Relaxed surfaces of Y2Be2GeO7 (P-421m)

Miller indices refer to the conventional cell with roughly a = 7.4 Å, c = 4.8 Å. A slab's termination, or an adsorbate's site, needn't be the most stable one. Unless it was free, the lattice is the bulk crystal's, which may come from another functional.

A (100) slab (8 Be, 4 Ge, 28 O and 8 Y atoms), relaxed in r2SCAN:
48
Lattice="4.7848 0 0 0 7.3927 0 0 0 28.9191" pbc="T T F"
O 0.766 6.544 7.534
O 1.362 2.876 8.084
Y 2.067 4.926 8.092
Be 4.677 2.66 8.239
O 3.85 1.369 8.464
O 3.845 3.816 8.792
Ge 4.778 7.348 8.837
O 3.635 6.186 9.552
Be 4.435 4.761 9.921
Y 2.431 2.395 10.066
O 1.222 4.852 10.081
O 1.045 0.495 10.164
O 3.68 4.242 11.311
Y 2.385 6.239 11.492
Be 0.23 0.962 11.596
O 3.435 1.01 11.599
O 1.016 2.419 11.925
Ge 4.775 3.675 12.554
O 0.877 0.022 12.662
O 0.997 4.952 13.191
Be 0.21 6.389 13.637
O 3.419 6.329 13.685
Y 2.438 1.159 13.801
O 3.774 3.06 13.844
Y 2.347 4.856 15.118
O 1.011 6.756 15.075
O 1.366 2.633 15.234
Be 4.574 2.693 15.282
O 3.788 1.255 15.728
O 3.907 3.718 16.258
Ge 0.01 7.372 16.365
O 3.768 6.115 16.994
O 1.35 4.707 17.32
Be 4.555 4.659 17.323
Y 2.399 2.542 17.427
O 1.105 0.546 17.609
O 3.563 1.156 18.838
O 3.74 4.192 18.755
Y 2.353 6.092 18.853
Be 0.35 1.065 18.998
O 1.149 2.49 19.367
O 0.94 0.12 20.127
Ge 0.006 3.651 20.082
O 0.934 5.066 20.455
Be 0.108 6.357 20.68
Y 2.718 1.23 20.827
O 3.422 6.572 20.835
O 4.019 2.848 21.385

A (201) slab (16 Be, 8 Ge, 56 O and 16 Y atoms), relaxed in r2SCAN:
96
Lattice="7.3927 0 0 0 12.0926 0 0 0 26.6609" pbc="T T F"
O 6.748 0.108 7.735
O 6.045 3.262 7.879
O 2.982 11.441 8.012
Be 4.737 4.054 8.231
O 3.656 3.034 8.252
O 4.425 8.487 8.396
Y 4.952 1.149 8.498
O 0.465 5.402 8.48
Be 6.46 10.988 8.559
Y 6.247 7.097 8.667
Ge 3.706 10.053 8.831
O 1.2 2.561 8.891
Ge 7.364 3.772 8.872
O 4.708 5.468 8.907
Y 1.199 0.338 9.127
O 0.845 7.889 9.182
Be 2.668 2.967 9.437
Y 2.363 6.279 9.436
O 0.182 10.474 9.43
O 5.133 10.93 9.398
Be 1.056 9.266 9.912
O 3.13 1.427 10.131
O 2.599 9.738 10.161
O 6.29 1.086 10.276
O 2.634 4.215 10.502
O 6.764 3.862 10.553
O 6.02 7.123 10.892
Be 6.375 2.329 11.208
O 3.581 6.947 11.174
Y 4.814 4.906 11.333
Be 4.699 7.961 11.281
Y 6.332 11.046 11.421
O 0.52 9.173 11.562
O 1.201 6.344 11.705
Ge 3.7 1.469 11.779
Ge 7.383 7.573 11.941
O 1.076 11.863 11.889
O 4.918 2.715 11.974
O 4.814 9.228 12.065
O 4.321 12.001 12.24
Y 1.17 4.076 12.299
O 7.364 2.213 12.402
Y 2.521 10.146 12.393
Be 2.639 6.798 12.458
Be 1.003 1.08 12.766
O 2.43 1.956 12.876
O 3.128 5.311 13.066
O 6.258 4.906 13.167
O 2.562 7.981 13.494
O 6.825 7.576 13.594
O 6.126 10.931 13.785
Be 4.699 11.807 13.895
Be 6.335 6.089 14.203
Y 6.218 2.74 14.268
O 3.668 10.674 14.259
O 0.624 0.886 14.421
Y 4.867 8.81 14.362
O 1.118 3.659 14.596
Ge 3.686 5.314 14.72
O 1.221 10.172 14.687
O 4.772 1.024 14.772
Ge 0.003 11.417 14.882
O 4.897 6.542 14.956
O 4.216 3.714 15.099
Y 2.635 1.84 15.239
Y 1.118 7.98 15.328
Be 1.002 4.925 15.38
O 7.277 5.94 15.487
Be 2.679 10.557 15.453
O 2.324 5.763 15.769
O 3.068 9.025 16.108
O 6.33 8.671 16.159
O 2.593 11.801 16.385
O 6.295 3.149 16.5
O 6.826 11.46 16.53
Be 4.752 3.621 16.749
O 3.878 2.412 17.231
Y 6.059 6.607 17.225
Be 6.364 9.92 17.224
O 1.437 1.957 17.263
Y 4.896 0.456 17.533
O 4.541 4.998 17.479
Ge 0.01 2.834 17.83
O 1.012 7.419 17.754
Ge 3.668 9.115 17.789
O 4.896 10.325 17.77
Y 2.551 5.789 17.993
Be 2.763 1.899 18.102
O 4.161 7.484 18.181
Y 1.256 11.737 18.162
O 0.728 4.399 18.265
Be 1.041 8.832 18.43
O 7.353 9.853 18.409
O 6.679 1.445 18.649
O 2.349 9.624 18.782
O 3.051 0.686 18.926

A (211) slab (16 Be, 8 Ge, 56 O and 16 Y atoms), relaxed in r2SCAN with the first 39 atoms held:
96
Lattice="8.8061 0 0 3.6063 10.9176 0 0 0 26.0955" pbc="T T F"
O 3.122 3.959 10.999
O 9.662 5.824 11.285
O 4.594 9.795 11.346
Be 1.467 0.362 11.354
Y 3.276 6.163 11.435
O 3.106 0.17 11.716
Be 4.321 3.273 11.726
O 8.746 8.408 11.788
Y 6.406 8.528 11.77
Y 7.04 1.215 11.906
Ge 6.709 4.887 11.852
Be 3.395 9.128 12.089
O 0.654 1.394 12.231
Be 8.849 6.783 12.24
Y 1.31 3.641 12.297
O 7.776 3.633 12.417
O 5.086 4.611 12.417
O 7.21 6.438 12.461
O 4.165 7.82 12.833
O 11.3 10.045 13.006
O 3.551 2.641 13.09
Ge 3.606 0.906 13.212
O 5.229 0.366 13.534
O 2.622 5.24 13.607
O 9.328 6.915 13.719
O 7.062 8.779 14.005
O 7.193 1.833 14.066
Be 7.673 3.318 14.074
Y 9.482 9.119 14.155
O 9.312 3.126 14.436
Be 10.527 6.229 14.445
O 2.54 0.446 14.508
Y 0.2 0.566 14.49
Y 4.44 4.171 14.626
Ge 4.11 7.842 14.572
Be 5.995 1.166 14.809
O 6.86 4.349 14.951
Y 7.516 6.597 15.017
Be 6.249 9.739 14.96
O 3.799 7.925 7.669
O 5.222 5.221 8.022
O 5.68 1.105 8.195
O 8.456 0.304 8.264
Ge 3.977 6.393 8.38
O 7.323 6.761 8.455
O 3.572 2.702 8.748
Be 7.699 8.176 8.819
Be 6.932 0.593 8.896
Y 5.656 3.145 8.868
O 2.568 5.516 8.962
Ge 9.179 1.753 9.127
O 9.796 3.421 9.135
Be 6.184 6.003 9.135
O 9.259 8.069 9.058
Y 4.468 9.422 9.123
Y 9.098 5.695 9.218
Be 2.672 3.735 9.421
O 6.775 9.281 9.397
Y 3.997 0.685 9.609
O 1.675 0.764 9.746
O 7.578 1.988 9.797
O 4.96 6.869 9.943
O 6.888 4.867 10.072
O 9.908 10.605 10.218
Ge 9.84 8.877 10.485
O 11.473 8.323 10.745
O 5.2 2.245 10.927
O 5.229 6.578 14.915
O 11.271 7.602 15.035
O 4.588 9.441 15.081
O 5.113 2.141 15.622
O 10.404 10.799 15.587
O 9.733 5.617 15.739
O 2.653 3.27 16.041
Ge 9.856 3.897 15.986
O 8.864 8.31 16.202
O 6.622 9.778 16.541
O 4.53 4.907 16.664
Be 5.232 6.312 16.725
O 0.807 0.789 16.804
Y 3.531 1.443 16.945
Be 8.047 9.376 16.908
O 6.746 6.045 17.062
O 8.702 3.328 17.166
Y 6.355 3.78 17.19
O 4.251 7.488 17.195
Y 10.823 7.061 17.286
Be 8.636 1.809 17.39
Y 4.626 9.518 17.429
Ge 10.301 10.792 17.382
Be 3.483 4.255 17.68
O 8.607 10.594 17.733
O 7.227 1.459 17.899
O 11.267 9.45 17.941
O 2.346 5.205 18.086
O 4.27 2.955 18.197
